Relaxed surfaces of MgHg4Se5 (I-4m2)

Miller indices refer to the conventional cell with roughly a = 4.4 Å, c = 30.9 Å. A slab's termination, or an adsorbate's site, needn't be the most stable one. Unless it was free, the lattice is the bulk crystal's, which may come from another functional.

A (001) slab (8 Hg, 2 Mg and 10 Se atoms), relaxed in r2SCAN+rVV10 with the first 10 atoms held:
20
Lattice="6.1126 0 0 0 6.1126 0 0 0 29.5093" pbc="T T F"
Se 4.584 1.528 11.806
Se 1.528 4.584 11.806
Hg 0 0 13.356
Hg 3.056 3.056 13.356
Se 1.528 1.528 14.916
Se 4.584 4.584 14.916
Mg 3.056 0 16.304
Mg 0 3.056 16.304
Se 4.584 1.528 17.692
Se 1.528 4.584 17.692
Hg 0 0 8.472
Se 1.731 1.731 8.619
Se 4.382 4.382 8.619
Hg 3.056 0 10.232
Hg 0 3.056 10.232
Hg 0 0 19.277
Hg 3.056 3.056 19.277
Se 1.73 1.327 20.889
Se 4.383 4.786 20.889
Hg 0 3.056 21.043

A (001) slab (4 Hg, 1 Mg and 5 Se atoms), relaxed in r2SCAN+rVV10 with the first 4 atoms held:
10
Lattice="4.3223 0 0 0 4.3223 0 0 0 27.96" pbc="T T F"
Hg 0 0 11.806
Se 0 2.161 13.366
Mg 2.161 2.161 14.755
Se 2.161 0 16.143
Se 0 2.161 7.247
Hg 2.161 2.161 8.629
Se 2.161 0 10.3
Hg 0 0 17.683
Se 0 2.161 19.296
Hg 2.161 2.161 20.865
